Relaxed structures from a DFT study of the Ti adatom on Si/Ti-terminated C49 TiSi2(001)

They can include metastable forms and reference structures, such as a clean host or a free molecule. Learned potentials proposed many of the starting structures, and made any amorphous part.

A slab (Si60Ti31), relaxed in r2SCAN with the first 45 atoms held:
91
Lattice="8.8173 6.757 0 -8.8173 6.757 0 0 0 24" pbc="T T F"
Si -3.527 3.374 6.5
Si 0 3.374 6.5
Si 3.527 3.375 6.5
Ti -5.29 5.363 6.5
Ti -1.763 5.363 6.5
Ti 1.764 5.363 6.5
Ti 5.29 5.363 6.5
Si -7.054 7.545 6.5
Si -3.527 7.545 6.5
Si 0 7.545 6.5
Si 3.527 7.545 6.5
Si 7.054 7.545 6.5
Si -1.763 10.132 6.5
Si 1.763 10.132 6.5
Ti 0 12.12 6.5
Ti 0 1.394 8.283
Si -1.764 3.382 8.283
Si 1.763 3.382 8.283
Si -7.054 5.969 8.283
Si -3.527 5.969 8.283
Si 0 5.969 8.283
Si 3.527 5.969 8.283
Si 7.054 5.969 8.283
Ti -5.29 8.151 8.283
Ti -1.764 8.151 8.283
Ti 1.764 8.151 8.283
Ti 5.29 8.151 8.283
Si -3.527 10.139 8.283
Si 0 10.139 8.283
Si 3.527 10.139 8.283
Si -3.527 3.374 10.065
Si 0 3.374 10.065
Si 3.527 3.375 10.065
Ti -5.29 5.363 10.065
Ti -1.763 5.363 10.065
Ti 1.764 5.363 10.065
Ti 5.29 5.363 10.065
Si -7.054 7.545 10.065
Si -3.527 7.545 10.065
Si 0 7.545 10.065
Si 3.527 7.545 10.065
Si 7.054 7.545 10.065
Si -1.763 10.132 10.065
Si 1.763 10.132 10.065
Ti 0 12.12 10.065
Si -7.01 5.971 11.824
Si -0.021 5.95 11.844
Si 7.042 5.994 11.839
Ti 1.759 8.14 11.843
Si -0.004 10.134 11.833
Ti -0.013 1.382 11.856
Si -1.771 3.383 11.869
Si 1.76 3.389 11.861
Si -3.53 5.96 11.86
Si 3.515 5.969 11.852
Ti 5.303 8.131 11.866
Ti -5.274 8.16 11.866
Ti -1.774 8.156 11.861
Si 3.545 10.149 11.854
Si -3.525 10.176 11.873
Ti 0.077 12.155 13.49
Ti 1.731 5.39 13.643
Ti 5.261 5.415 13.637
Si -7.058 7.519 13.627
Si -3.529 7.501 13.639
Si -0.018 7.503 13.611
Si 3.519 7.553 13.627
Si -3.526 3.349 13.723
Si -0.013 3.377 13.693
Si 3.535 3.409 13.714
Ti -5.307 5.391 13.711
Ti -1.78 5.391 13.679
Si 1.78 10.138 13.65
Si -1.744 10.206 13.726
Si 7.094 7.321 13.803
Ti 0.039 1.418 15.343
Ti -5.306 8.124 15.323
Ti -1.751 8.174 15.332
Ti 1.73 8.151 15.282
Si -1.769 3.33 15.409
Si 1.752 3.386 15.389
Ti 5.27 8.065 15.355
Si 0.101 10.142 15.43
Si 3.513 10.102 15.397
Si -7.228 6.137 15.549
Si -0.035 6.161 15.531
Si -3.523 10.162 15.49
Si 3.253 6.148 15.553
Si -3.516 6.179 15.559
Ti -1.35 12.222 15.674
Si 5.163 5.535 16.58

A slab (Si60Ti31), relaxed in r2SCAN with the first 45 atoms held:
91
Lattice="8.8173 6.757 0 -8.8173 6.757 0 0 0 24" pbc="T T F"
Si -3.527 3.374 6.5
Si 0 3.374 6.5
Si 3.527 3.375 6.5
Ti -5.29 5.363 6.5
Ti -1.763 5.363 6.5
Ti 1.764 5.363 6.5
Ti 5.29 5.363 6.5
Si -7.054 7.545 6.5
Si -3.527 7.545 6.5
Si 0 7.545 6.5
Si 3.527 7.545 6.5
Si 7.054 7.545 6.5
Si -1.763 10.132 6.5
Si 1.763 10.132 6.5
Ti 0 12.12 6.5
Ti 0 1.394 8.283
Si -1.764 3.382 8.283
Si 1.763 3.382 8.283
Si -7.054 5.969 8.283
Si -3.527 5.969 8.283
Si 0 5.969 8.283
Si 3.527 5.969 8.283
Si 7.054 5.969 8.283
Ti -5.29 8.151 8.283
Ti -1.764 8.151 8.283
Ti 1.764 8.151 8.283
Ti 5.29 8.151 8.283
Si -3.527 10.139 8.283
Si 0 10.139 8.283
Si 3.527 10.139 8.283
Si -3.527 3.374 10.065
Si 0 3.374 10.065
Si 3.527 3.375 10.065
Ti -5.29 5.363 10.065
Ti -1.763 5.363 10.065
Ti 1.764 5.363 10.065
Ti 5.29 5.363 10.065
Si -7.054 7.545 10.065
Si -3.527 7.545 10.065
Si 0 7.545 10.065
Si 3.527 7.545 10.065
Si 7.054 7.545 10.065
Si -1.763 10.132 10.065
Si 1.763 10.132 10.065
Ti 0 12.12 10.065
Si -7.023 5.954 11.831
Si 3.496 5.954 11.831
Si 7.054 5.997 11.838
Ti -5.263 8.153 11.847
Ti 1.736 8.153 11.847
Ti -0.007 1.379 11.868
Si -1.764 3.379 11.889
Si 1.758 3.396 11.86
Si -3.507 5.954 11.861
Si -0.02 5.954 11.861
Ti 5.298 8.136 11.868
Ti -1.763 8.155 11.852
Si -3.52 10.162 11.852
Si -0.007 10.162 11.852
Si 3.532 10.153 11.86
Ti 5.243 5.428 13.575
Si -7.004 7.513 13.598
Si -3.503 7.513 13.623
Si -0.025 7.513 13.623
Si 3.478 7.513 13.599
Ti 0.047 12.186 13.576
Si -3.539 3.359 13.729
Si 0.012 3.359 13.729
Si 3.55 3.407 13.685
Ti -5.274 5.394 13.68
Ti -1.764 5.369 13.729
Ti 1.747 5.394 13.68
Si -1.763 10.201 13.71
Si 1.74 10.164 13.686
Si 7.053 7.336 13.784
Ti 0.14 1.343 15.322
Ti 5.15 8.1 15.323
Ti -5.256 8.153 15.312
Ti -1.764 8.205 15.335
Ti 1.728 8.153 15.313
Si 1.828 3.379 15.387
Si 3.462 10.136 15.388
Si -3.522 10.216 15.442
Si -0.005 10.216 15.442
Si -1.764 3.265 15.458
Si -7.041 6.133 15.508
Si 3.515 6.133 15.508
Si -3.511 6.207 15.556
Si -0.016 6.207 15.556
Ti 7.054 5.571 15.746
Si -1.763 1.353 16.934

A slab (Si60Ti31), relaxed in r2SCAN with the first 45 atoms held:
91
Lattice="8.8173 6.757 0 -8.8173 6.757 0 0 0 24" pbc="T T F"
Si -3.527 3.374 6.5
Si 0 3.374 6.5
Si 3.527 3.375 6.5
Ti -5.29 5.363 6.5
Ti -1.763 5.363 6.5
Ti 1.764 5.363 6.5
Ti 5.29 5.363 6.5
Si -7.054 7.545 6.5
Si -3.527 7.545 6.5
Si 0 7.545 6.5
Si 3.527 7.545 6.5
Si 7.054 7.545 6.5
Si -1.763 10.132 6.5
Si 1.763 10.132 6.5
Ti 0 12.12 6.5
Ti 0 1.394 8.283
Si -1.764 3.382 8.283
Si 1.763 3.382 8.283
Si -7.054 5.969 8.283
Si -3.527 5.969 8.283
Si 0 5.969 8.283
Si 3.527 5.969 8.283
Si 7.054 5.969 8.283
Ti -5.29 8.151 8.283
Ti -1.764 8.151 8.283
Ti 1.764 8.151 8.283
Ti 5.29 8.151 8.283
Si -3.527 10.139 8.283
Si 0 10.139 8.283
Si 3.527 10.139 8.283
Si -3.527 3.374 10.065
Si 0 3.374 10.065
Si 3.527 3.375 10.065
Ti -5.29 5.363 10.065
Ti -1.763 5.363 10.065
Ti 1.764 5.363 10.065
Ti 5.29 5.363 10.065
Si -7.054 7.545 10.065
Si -3.527 7.545 10.065
Si 0 7.545 10.065
Si 3.527 7.545 10.065
Si 7.054 7.545 10.065
Si -1.763 10.132 10.065
Si 1.763 10.132 10.065
Ti 0 12.12 10.065
Si -7.07 5.948 11.84
Ti -5.304 8.131 11.849
Ti 1.769 8.155 11.849
Ti 5.289 8.158 11.848
Si 0.017 10.156 11.838
Ti -0.003 1.397 11.855
Si -1.754 3.41 11.869
Si 1.767 3.402 11.893
Si -3.524 5.984 11.862
Si 0.026 5.951 11.858
Si 3.526 5.954 11.868
Si 7.035 5.972 11.853
Ti -1.758 8.132 11.851
Si -3.543 10.153 11.854
Si 3.543 10.167 11.852
Si -1.748 10.088 13.506
Si 3.556 3.278 13.638
Si -7.109 7.472 13.622
Si 0.033 7.515 13.621
Si 3.543 7.548 13.621
Si 7.033 7.54 13.633
Si 1.776 10.155 13.616
Si -3.518 3.446 13.686
Si 0.015 3.41 13.713
Ti -5.298 5.422 13.654
Ti -1.744 5.433 13.66
Ti 1.803 5.387 13.741
Ti 5.295 5.381 13.684
Si -3.534 7.562 13.652
Ti -0.051 12.142 13.656
Ti -0.021 1.388 15.318
Ti -5.403 8.001 15.327
Ti -1.69 8.162 15.327
Ti 1.786 8.189 15.311
Ti 5.278 8.259 15.315
Si -1.756 3.437 15.396
Si 3.496 10.198 15.373
Si 1.719 3.268 15.512
Si -7.162 6.037 15.528
Si -3.484 6.194 15.533
Si 0.026 6.192 15.548
Si 0.273 10.216 15.525
Si 3.577 6.305 15.617
Si 6.979 6.349 15.677
Si -2.093 10.774 15.724
Ti 4.128 3.911 15.939

A slab (Si60Ti31), relaxed in r2SCAN with the first 45 atoms held:
91
Lattice="8.8173 6.757 0 -8.8173 6.757 0 0 0 24" pbc="T T F"
Si -3.527 3.374 6.5
Si 0 3.374 6.5
Si 3.527 3.375 6.5
Ti -5.29 5.363 6.5
Ti -1.763 5.363 6.5
Ti 1.764 5.363 6.5
Ti 5.29 5.363 6.5
Si -7.054 7.545 6.5
Si -3.527 7.545 6.5
Si 0 7.545 6.5
Si 3.527 7.545 6.5
Si 7.054 7.545 6.5
Si -1.763 10.132 6.5
Si 1.763 10.132 6.5
Ti 0 12.12 6.5
Ti 0 1.394 8.283
Si -1.764 3.382 8.283
Si 1.763 3.382 8.283
Si -7.054 5.969 8.283
Si -3.527 5.969 8.283
Si 0 5.969 8.283
Si 3.527 5.969 8.283
Si 7.054 5.969 8.283
Ti -5.29 8.151 8.283
Ti -1.764 8.151 8.283
Ti 1.764 8.151 8.283
Ti 5.29 8.151 8.283
Si -3.527 10.139 8.283
Si 0 10.139 8.283
Si 3.527 10.139 8.283
Si -3.527 3.374 10.065
Si 0 3.374 10.065
Si 3.527 3.375 10.065
Ti -5.29 5.363 10.065
Ti -1.763 5.363 10.065
Ti 1.764 5.363 10.065
Ti 5.29 5.363 10.065
Si -7.054 7.545 10.065
Si -3.527 7.545 10.065
Si 0 7.545 10.065
Si 3.527 7.545 10.065
Si 7.054 7.545 10.065
Si -1.763 10.132 10.065
Si 1.763 10.132 10.065
Ti 0 12.12 10.065
Ti -0.008 1.389 11.846
Si -1.78 3.401 11.836
Si 0.021 5.942 11.845
Si 7.032 5.942 11.846
Si -7.057 5.968 11.847
Si -3.524 5.968 11.847
Ti -1.756 8.145 11.846
Ti 1.766 8.157 11.837
Ti 5.288 8.157 11.837
Si 0.016 10.158 11.836
Si 1.773 3.399 11.885
Si 3.527 5.976 11.877
Ti -5.29 8.152 11.886
Si -3.536 10.156 11.886
Si 3.527 10.166 11.853
Si -0.048 3.369 13.623
Ti -5.29 5.428 13.649
Si -7.081 7.51 13.64
Si -3.5 7.51 13.64
Si 0.039 7.503 13.599
Si 7.015 7.503 13.599
Si 3.527 7.626 13.601
Si -1.716 10.126 13.623
Si -3.526 3.424 13.681
Si 3.527 3.361 13.718
Ti -1.742 5.4 13.652
Ti 1.781 5.385 13.705
Ti 5.273 5.384 13.705
Si 1.762 10.181 13.681
Ti -0.022 12.157 13.652
Ti -0.089 1.317 15.304
Ti -5.29 8.081 15.331
Ti -1.675 8.074 15.304
Ti 1.741 8.21 15.312
Ti 5.313 8.21 15.312
Si 1.478 3.247 15.439
Si -1.758 3.403 15.389
Si -3.241 10.004 15.439
Si -0.006 10.16 15.389
Si 3.527 10.188 15.384
Si -7.082 6.11 15.524
Si -3.499 6.11 15.524
Si 0.037 6.148 15.529
Si 7.017 6.148 15.529
Si 3.527 6.402 15.559
Ti 3.527 4.118 16.254

A slab (Si60Ti31), relaxed in r2SCAN with the first 45 atoms held:
91
Lattice="8.8173 6.757 0 -8.8173 6.757 0 0 0 24" pbc="T T F"
Si -3.527 3.374 6.5
Si 0 3.374 6.5
Si 3.527 3.375 6.5
Ti -5.29 5.363 6.5
Ti -1.763 5.363 6.5
Ti 1.764 5.363 6.5
Ti 5.29 5.363 6.5
Si -7.054 7.545 6.5
Si -3.527 7.545 6.5
Si 0 7.545 6.5
Si 3.527 7.545 6.5
Si 7.054 7.545 6.5
Si -1.763 10.132 6.5
Si 1.763 10.132 6.5
Ti 0 12.12 6.5
Ti 0 1.394 8.283
Si -1.764 3.382 8.283
Si 1.763 3.382 8.283
Si -7.054 5.969 8.283
Si -3.527 5.969 8.283
Si 0 5.969 8.283
Si 3.527 5.969 8.283
Si 7.054 5.969 8.283
Ti -5.29 8.151 8.283
Ti -1.764 8.151 8.283
Ti 1.764 8.151 8.283
Ti 5.29 8.151 8.283
Si -3.527 10.139 8.283
Si 0 10.139 8.283
Si 3.527 10.139 8.283
Si -3.527 3.374 10.065
Si 0 3.374 10.065
Si 3.527 3.375 10.065
Ti -5.29 5.363 10.065
Ti -1.763 5.363 10.065
Ti 1.764 5.363 10.065
Ti 5.29 5.363 10.065
Si -7.054 7.545 10.065
Si -3.527 7.545 10.065
Si 0 7.545 10.065
Si 3.527 7.545 10.065
Si 7.054 7.545 10.065
Si -1.763 10.132 10.065
Si 1.763 10.132 10.065
Ti 0 12.12 10.065
Si -7.054 5.954 11.849
Si -3.54 5.964 11.844
Si 7.067 5.965 11.844
Ti -1.765 8.146 11.847
Ti 5.292 8.146 11.847
Ti 0.007 1.396 11.854
Si -1.764 3.397 11.853
Si 1.763 3.402 11.856
Si -0.004 5.976 11.854
Si 3.531 5.976 11.854
Ti 1.764 8.143 11.857
Ti -5.298 8.153 11.854
Si -3.526 10.154 11.853
Si 0.003 10.15 11.862
Si 3.524 10.15 11.862
Ti -1.791 5.403 13.624
Ti 5.319 5.403 13.623
Si -7.054 7.5 13.623
Si -3.533 7.53 13.614
Si 7.061 7.53 13.614
Si -0.012 7.556 13.641
Si 3.54 7.556 13.641
Si -3.524 3.397 13.69
Si 0.003 3.402 13.684
Si 3.525 3.402 13.683
Ti -5.295 5.393 13.666
Ti 1.764 5.405 13.654
Si 1.763 10.127 13.724
Si -1.767 10.155 13.69
Ti 0.005 12.15 13.666
Ti -0.006 1.379 15.313
Ti -5.284 8.136 15.313
Ti 1.764 8.101 15.341
Ti -1.804 8.167 15.316
Ti 5.331 8.167 15.317
Si -1.745 3.416 15.391
Si 1.764 3.355 15.426
Si -0.018 10.118 15.405
Si 3.545 10.118 15.405
Si -3.546 10.173 15.391
Si -0.156 6.079 15.521
Si 3.685 6.078 15.521
Si -7.054 6.164 15.538
Si -3.532 6.15 15.516
Si 7.059 6.15 15.515
Ti 1.765 5.454 16.813

A slab (Si60Ti31), relaxed in r2SCAN with the first 45 atoms held:
91
Lattice="8.8173 6.757 0 -8.8173 6.757 0 0 0 24" pbc="T T F"
Si -3.527 3.374 6.5
Si 0 3.374 6.5
Si 3.527 3.375 6.5
Ti -5.29 5.363 6.5
Ti -1.763 5.363 6.5
Ti 1.764 5.363 6.5
Ti 5.29 5.363 6.5
Si -7.054 7.545 6.5
Si -3.527 7.545 6.5
Si 0 7.545 6.5
Si 3.527 7.545 6.5
Si 7.054 7.545 6.5
Si -1.763 10.132 6.5
Si 1.763 10.132 6.5
Ti 0 12.12 6.5
Ti 0 1.394 8.283
Si -1.764 3.382 8.283
Si 1.763 3.382 8.283
Si -7.054 5.969 8.283
Si -3.527 5.969 8.283
Si 0 5.969 8.283
Si 3.527 5.969 8.283
Si 7.054 5.969 8.283
Ti -5.29 8.151 8.283
Ti -1.764 8.151 8.283
Ti 1.764 8.151 8.283
Ti 5.29 8.151 8.283
Si -3.527 10.139 8.283
Si 0 10.139 8.283
Si 3.527 10.139 8.283
Si -3.527 3.374 10.065
Si 0 3.374 10.065
Si 3.527 3.375 10.065
Ti -5.29 5.363 10.065
Ti -1.763 5.363 10.065
Ti 1.764 5.363 10.065
Ti 5.29 5.363 10.065
Si -7.054 7.545 10.065
Si -3.527 7.545 10.065
Si 0 7.545 10.065
Si 3.527 7.545 10.065
Si 7.054 7.545 10.065
Si -1.763 10.132 10.065
Si 1.763 10.132 10.065
Ti 0 12.12 10.065
Ti -0.015 1.378 11.845
Si -7.01 5.985 11.832
Si -0.022 5.957 11.842
Si 7.063 5.982 11.822
Ti 1.769 8.132 11.846
Si 0 10.127 11.84
Si -1.775 3.381 11.864
Si 1.759 3.395 11.86
Si -3.534 5.971 11.87
Si 3.51 5.98 11.859
Ti -1.775 8.149 11.867
Ti 5.291 8.127 11.885
Ti -5.285 8.16 11.877
Si 3.539 10.141 11.857
Si -3.532 10.164 11.874
Ti 0.095 12.146 13.496
Ti 1.71 5.374 13.618
Ti 5.291 5.402 13.556
Si -0.008 7.515 13.622
Si 1.793 10.115 13.643
Si -3.531 3.377 13.699
Si -0.016 3.351 13.68
Ti -5.313 5.4 13.71
Ti -1.761 5.409 13.691
Si 3.51 7.374 13.747
Si -7.091 7.548 13.652
Si -3.536 7.526 13.655
Si -1.751 10.188 13.696
Si 3.522 3.443 13.775
Si 7.092 7.311 13.76
Ti 1.737 8.143 15.299
Ti -1.746 8.181 15.343
Ti -0.069 1.357 15.427
Si -1.761 3.402 15.366
Si 1.688 3.373 15.403
Ti -5.326 8.134 15.353
Ti 5.331 8.136 15.358
Si 0.15 10.09 15.445
Si 3.495 10.111 15.396
Si -7.2 6.12 15.531
Si 0.061 6.145 15.524
Si -3.517 6.201 15.565
Si -3.58 10.248 15.562
Ti -1.445 12.052 15.641
Si 4.933 5.76 16.358
Si 6.733 7.097 17.195

A slab (Si60Ti31), relaxed in r2SCAN with the first 45 atoms held:
91
Lattice="8.8173 6.757 0 -8.8173 6.757 0 0 0 24" pbc="T T F"
Si -3.527 3.374 6.5
Si 0 3.374 6.5
Si 3.527 3.375 6.5
Ti -5.29 5.363 6.5
Ti -1.763 5.363 6.5
Ti 1.764 5.363 6.5
Ti 5.29 5.363 6.5
Si -7.054 7.545 6.5
Si -3.527 7.545 6.5
Si 0 7.545 6.5
Si 3.527 7.545 6.5
Si 7.054 7.545 6.5
Si -1.763 10.132 6.5
Si 1.763 10.132 6.5
Ti 0 12.12 6.5
Ti 0 1.394 8.283
Si -1.764 3.382 8.283
Si 1.763 3.382 8.283
Si -7.054 5.969 8.283
Si -3.527 5.969 8.283
Si 0 5.969 8.283
Si 3.527 5.969 8.283
Si 7.054 5.969 8.283
Ti -5.29 8.151 8.283
Ti -1.764 8.151 8.283
Ti 1.764 8.151 8.283
Ti 5.29 8.151 8.283
Si -3.527 10.139 8.283
Si 0 10.139 8.283
Si 3.527 10.139 8.283
Si -3.527 3.374 10.065
Si 0 3.374 10.065
Si 3.527 3.375 10.065
Ti -5.29 5.363 10.065
Ti -1.763 5.363 10.065
Ti 1.764 5.363 10.065
Ti 5.29 5.363 10.065
Si -7.054 7.545 10.065
Si -3.527 7.545 10.065
Si 0 7.545 10.065
Si 3.527 7.545 10.065
Si 7.054 7.545 10.065
Si -1.763 10.132 10.065
Si 1.763 10.132 10.065
Ti 0 12.12 10.065
Si -3.521 5.957 11.846
Si 7.048 5.957 11.846
Ti -1.756 8.147 11.841
Ti 5.283 8.147 11.841
Ti 1.763 8.156 11.848
Ti 0.001 1.387 11.855
Si -1.758 3.397 11.861
Si 1.763 3.401 11.87
Si -7.054 5.969 11.859
Si 0.01 5.962 11.852
Si 3.517 5.962 11.852
Ti -5.292 8.144 11.855
Si -3.533 10.154 11.861
Si 0.004 10.162 11.857
Si 3.523 10.162 11.857
Ti -1.749 5.404 13.649
Ti 5.276 5.405 13.649
Si -3.499 7.51 13.612
Si 0.008 7.535 13.623
Si 3.519 7.535 13.623
Si 7.026 7.51 13.612
Si -3.537 3.394 13.683
Si -0.003 3.399 13.706
Si 3.53 3.399 13.706
Ti -5.287 5.409 13.664
Ti 1.764 5.395 13.682
Si -7.054 7.506 13.657
Si -1.753 10.152 13.683
Si 1.764 10.158 13.715
Ti -0.004 12.166 13.664
Ti -0.099 1.372 15.299
Ti -5.192 8.13 15.299
Ti -1.754 8.14 15.315
Ti 1.764 8.144 15.325
Ti 5.281 8.139 15.315
Si -1.804 3.398 15.386
Si -3.486 10.155 15.386
Si -0.01 10.153 15.404
Si 3.537 10.152 15.404
Si 1.763 3.378 15.476
Si -3.49 6.118 15.514
Si 7.017 6.117 15.515
Si 0.001 6.177 15.533
Si 3.526 6.176 15.533
Si -7.054 6.188 15.63
Ti 1.764 1.498 17.155

A slab (Si60Ti31), relaxed in r2SCAN with the first 45 atoms held:
91
Lattice="8.8173 6.757 0 -8.8173 6.757 0 0 0 24" pbc="T T F"
Si -3.527 3.374 6.5
Si 0 3.374 6.5
Si 3.527 3.375 6.5
Ti -5.29 5.363 6.5
Ti -1.763 5.363 6.5
Ti 1.764 5.363 6.5
Ti 5.29 5.363 6.5
Si -7.054 7.545 6.5
Si -3.527 7.545 6.5
Si 0 7.545 6.5
Si 3.527 7.545 6.5
Si 7.054 7.545 6.5
Si -1.763 10.132 6.5
Si 1.763 10.132 6.5
Ti 0 12.12 6.5
Ti 0 1.394 8.283
Si -1.764 3.382 8.283
Si 1.763 3.382 8.283
Si -7.054 5.969 8.283
Si -3.527 5.969 8.283
Si 0 5.969 8.283
Si 3.527 5.969 8.283
Si 7.054 5.969 8.283
Ti -5.29 8.151 8.283
Ti -1.764 8.151 8.283
Ti 1.764 8.151 8.283
Ti 5.29 8.151 8.283
Si -3.527 10.139 8.283
Si 0 10.139 8.283
Si 3.527 10.139 8.283
Si -3.527 3.374 10.065
Si 0 3.374 10.065
Si 3.527 3.375 10.065
Ti -5.29 5.363 10.065
Ti -1.763 5.363 10.065
Ti 1.764 5.363 10.065
Ti 5.29 5.363 10.065
Si -7.054 7.545 10.065
Si -3.527 7.545 10.065
Si 0 7.545 10.065
Si 3.527 7.545 10.065
Si 7.054 7.545 10.065
Si -1.763 10.132 10.065
Si 1.763 10.132 10.065
Ti 0 12.12 10.065
Si -7.044 5.958 11.842
Si 3.497 5.986 11.838
Si 7.066 5.996 11.835
Ti -5.29 8.137 11.842
Ti -1.757 8.138 11.848
Si -3.523 10.121 11.831
Ti -0.016 1.387 11.864
Si -1.766 3.394 11.873
Si 1.749 3.4 11.85
Si -3.524 5.953 11.855
Si 0.011 5.967 11.865
Ti 5.298 8.144 11.872
Ti 1.759 8.155 11.869
Si 0.005 10.154 11.855
Si 3.53 10.159 11.869
Ti 5.252 5.365 13.483
Si -7.069 7.538 13.614
Si -3.524 7.516 13.62
Si 0.01 7.529 13.639
Ti 0.029 12.157 13.596
Si -3.514 3.412 13.713
Si 0.001 3.398 13.698
Si 3.51 3.368 13.652
Ti -5.308 5.416 13.686
Ti -1.751 5.428 13.672
Ti 1.802 5.4 13.721
Si 3.55 7.512 13.68
Si -1.767 10.159 13.687
Si 1.75 10.164 13.718
Si 7.043 7.282 13.821
Ti 0.011 1.412 15.314
Ti -5.302 8.128 15.308
Ti -1.764 8.175 15.329
Ti 1.768 8.161 15.342
Si -1.738 3.408 15.404
Si 1.774 3.366 15.392
Ti 5.293 8.206 15.368
Si -3.6 10.108 15.386
Si -0.016 10.172 15.441
Si 3.514 10.166 15.398
Si 3.751 5.963 15.535
Si -7.131 6.182 15.522
Si -3.517 6.178 15.536
Si -0.003 6.185 15.553
Ti 6.744 5.384 15.735
Si 5.105 6.599 17.321
